Relaxed structures: monolayer α-In2Se3 (tetrahedral In down) on Ca2N

The learned potential PET-MAD placed the sheet on the contact. DFT then relaxed the sheet and the contact's outer planes.

The sheet on a slab of the contact (Ca36In14N18Se21), relaxed in r2SCAN+rVV10:
89
Lattice="-2.0139 10.4646 0 -8.0557 -6.9764 0 0 0 32.6183" pbc="T T F"
Ca -5.37 -4.651 7.004
Ca -2.685 -2.326 7.004
Ca -6.042 -1.163 7.004
Ca 0 0 7.004
Ca -3.357 1.163 7.004
Ca -6.713 2.326 7.004
Ca -0.671 3.488 7.004
Ca -4.028 4.651 7.004
Ca -1.343 6.976 7.004
N -6.713 -3.101 8.21
N -4.028 -0.775 8.21
N -7.384 0.388 8.21
N -1.343 1.55 8.21
N -4.699 2.713 8.21
N -8.056 3.876 8.21
N -2.014 5.038 8.21
N -5.37 6.201 8.21
N -2.685 8.527 8.21
Ca -7.384 -5.038 9.513
Ca -4.699 -2.713 9.513
Ca -8.056 -1.55 9.513
Ca -2.014 -0.388 9.513
Ca -5.37 0.775 9.513
Ca -8.727 1.938 9.513
Ca -2.685 3.101 9.513
Ca -6.042 4.263 9.513
Ca -3.357 6.589 9.513
Ca -1.296 1.515 13.444
Ca -4.617 2.652 13.43
Ca -7.993 3.828 13.383
Ca -5.306 6.145 13.398
Ca -2.63 8.464 13.387
Ca -6.644 -3.147 13.497
Ca -3.979 -0.833 13.475
Ca -7.294 0.32 13.486
Ca -1.94 4.973 13.453
N -5.974 4.212 14.512
N -1.949 -0.444 14.633
N -8.682 1.905 14.595
N -3.294 6.534 14.563
N -7.338 -5.109 14.656
N -4.618 -2.785 14.677
N -7.994 -1.617 14.68
N -5.277 0.729 14.67
N -2.617 3.048 14.66
Ca -10.017 3.42 15.837
Ca -9.329 -0.029 15.907
Ca -6.651 2.318 15.911
Ca -3.972 4.594 15.949
Ca -7.315 5.713 15.925
Ca -4.627 8.053 15.896
Ca -8.652 -3.541 15.984
Ca -3.29 1.111 15.962
Ca -5.949 -1.228 16.057
Se -7.35 0.445 17.951
Se -5.977 4.242 18.069
Se -3.232 6.622 18.144
Se -6.566 -3.361 18.166
Se -3.465 -0.83 18.213
Se -2.42 2.734 18.467
Se -9.383 3.263 18.671
In -8.176 -4.928 19.572
In -3.272 8.847 19.551
In -7.553 -1.401 19.809
In -6.543 2.389 19.763
In -2.144 4.964 19.876
In -4.481 0.636 20.189
In -4.098 -3.51 20.3
Se -5.674 -1.431 21.542
Se -7.957 1.779 21.892
Se -4.035 8.543 21.92
Se -7.895 -4.922 22.087
Se -3.646 1.712 22.388
Se -2.404 5.02 22.43
Se -6.046 5.203 22.409
In -6.035 0.646 23.596
In -8.094 3.965 23.676
In -2.228 7.388 23.76
In -8.326 -3.076 24.046
In -2.219 0.471 24.188
In -4.172 -3.337 24.335
In -4.144 4.014 24.32
Se -8.07 -0.611 24.895
Se -2.073 9.748 24.982
Se -4.301 -0.847 25.122
Se -6.343 -4.329 25.343
Se -6.226 2.74 25.261
Se -4.002 6.384 25.546
Se -2.118 2.775 25.567

The sheet on a slab of the contact (Ca64In26N32Se39), relaxed in r2SCAN+rVV10:
161
Lattice="-4.0278 13.9528 0 -10.0696 -10.4646 0 0 0 32.2834" pbc="T T F"
Ca -7.552 -7.848 6.978
Ca -5.035 -5.232 6.978
Ca -8.559 -4.36 6.978
Ca -2.517 -2.616 6.978
Ca -6.042 -1.744 6.978
Ca -9.566 -0.872 6.978
Ca 0 0 6.978
Ca -3.524 0.872 6.978
Ca -7.049 1.744 6.978
Ca -10.573 2.616 6.978
Ca -1.007 3.488 6.978
Ca -4.531 4.36 6.978
Ca -8.056 5.232 6.978
Ca -2.014 6.976 6.978
Ca -5.538 7.848 6.978
Ca -3.021 10.465 6.978
N -9.063 -6.395 8.145
N -6.545 -3.779 8.145
N -10.07 -2.907 8.145
N -4.028 -1.163 8.145
N -7.552 -0.291 8.145
N -11.076 0.581 8.145
N -1.51 1.453 8.145
N -5.035 2.325 8.145
N -8.559 3.198 8.145
N -12.084 4.07 8.145
N -2.517 4.942 8.145
N -6.042 5.814 8.145
N -9.566 6.686 8.145
N -3.524 8.43 8.145
N -7.049 9.302 8.145
N -4.531 11.918 8.145
Ca -9.566 -8.43 9.456
Ca -7.049 -5.814 9.456
Ca -10.573 -4.942 9.456
Ca -4.531 -3.197 9.456
Ca -8.056 -2.325 9.456
Ca -11.58 -1.453 9.456
Ca -2.014 -0.581 9.456
Ca -5.538 0.291 9.456
Ca -9.063 1.163 9.456
Ca -12.587 2.035 9.456
Ca -3.021 2.907 9.456
Ca -6.545 3.779 9.456
Ca -10.07 4.651 9.456
Ca -4.028 6.395 9.456
Ca -7.552 7.267 9.456
Ca -5.035 9.883 9.456
Ca -6.602 -3.784 13.323
Ca -4.076 -1.137 13.257
Ca -1.536 1.499 13.263
Ca -5.116 2.37 13.329
Ca -12.086 4.098 13.334
Ca -7.099 9.306 13.342
Ca -4.54 11.931 13.328
Ca -9.081 -6.36 13.36
Ca -10.138 -2.894 13.417
Ca -7.62 -0.283 13.362
Ca -11.117 0.561 13.398
Ca -8.611 3.218 13.392
Ca -2.576 4.999 13.386
Ca -6.121 5.844 13.404
Ca -9.613 6.708 13.395
Ca -3.59 8.444 13.433
N -4.58 -3.157 14.333
N -9.601 -8.401 14.444
N -7.091 -5.797 14.543
N -8.095 -2.326 14.546
N -2.044 -0.509 14.457
N -5.576 0.331 14.52
N -12.625 2.071 14.522
N -3.078 2.925 14.525
N -6.598 3.795 14.546
N -10.114 4.667 14.524
N -7.623 7.293 14.543
N -5.093 9.917 14.549
N -10.628 -4.943 14.58
N -11.635 -1.453 14.577
N -9.091 1.17 14.561
N -4.115 6.399 14.615
Ca -2.501 -2.517 15.732
Ca -0.026 0.07 15.732
Ca -3.563 0.879 15.677
Ca -1.062 3.475 15.746
Ca -8.589 -4.325 15.834
Ca -6.071 -1.719 15.751
Ca -7.089 1.723 15.835
Ca -10.641 2.548 15.829
Ca -4.57 4.361 15.81
Ca -7.597 -7.847 15.877
Ca -5.093 -5.18 15.874
Ca -9.576 -0.883 15.906
Ca -8.119 5.242 15.895
Ca -2.108 7.013 15.917
Ca -5.659 7.891 15.883
Ca -3.071 10.502 15.887
Se -4.42 -2.933 17.702
Se -10.15 4.455 17.944
Se -11.134 0.433 17.973
Se -3.752 8.532 17.999
Se -4.521 12.238 17.996
Se -9.863 -8.403 18.066
Se -10.251 -3.328 18.125
Se -7.427 -0.337 18.088
Se -6.211 3.481 18.135
Se -2.489 4.616 18.133
Se -7.377 -5.761 18.158
Se -7.644 7.193 18.152
Se -3.637 0.511 18.565
In -9.841 -5.853 19.148
In -1.142 0.339 19.426
In -4.019 2.857 19.443
In -9.395 -1.381 19.576
In -10.347 2.149 19.674
In -3.547 6.541 19.702
In -5.007 10.235 19.673
In -5.397 -1.397 19.889
In -7.612 9.358 19.858
In -7.634 2.036 19.957
In -6.191 5.935 19.975
In -6.332 -4.43 20.232
In -9.907 5.46 20.296
Se -8.127 -2.91 21.445
Se -11.575 3.687 21.435
Se -7.745 4.486 21.497
Se -9.961 -6.403 21.641
Se -10.169 0.099 21.58
Se -6.118 0.729 21.689
Se -3.925 3.863 21.768
Se -2.247 7.395 21.756
Se -1.764 0.4 21.887
Se -10.2 7.416 21.921
Se -3.969 10.986 21.981
Se -6.306 7.805 22.057
Se -4.048 -2.73 22.362
In -10.044 -4.122 23.184
In -1.85 2.855 23.305
In -8.056 -0.517 23.353
In -12.095 -0.654 23.512
In -5.787 2.785 23.541
In -10.162 3.077 23.655
In -4.044 13.279 23.657
In -7.848 -7.348 23.799
In -3.78 6.471 23.805
In -7.806 6.556 23.835
In -5.916 9.945 23.83
In -5.711 -3.833 24.229
In -3.904 -0.756 24.169
Se -10.005 -1.849 24.64
Se -8.081 1.859 24.623
Se -9.854 -8.676 24.729
Se -7.982 -4.972 24.831
Se -1.752 5.093 24.793
Se -12.015 1.713 24.854
Se -3.771 1.723 24.896
Se -5.795 5.122 24.857
Se -9.865 5.312 24.981
Se -3.878 8.733 25.117
Se -6.239 -1.451 25.19
Se -1.773 -1.744 25.329
Se -7.857 8.748 25.39
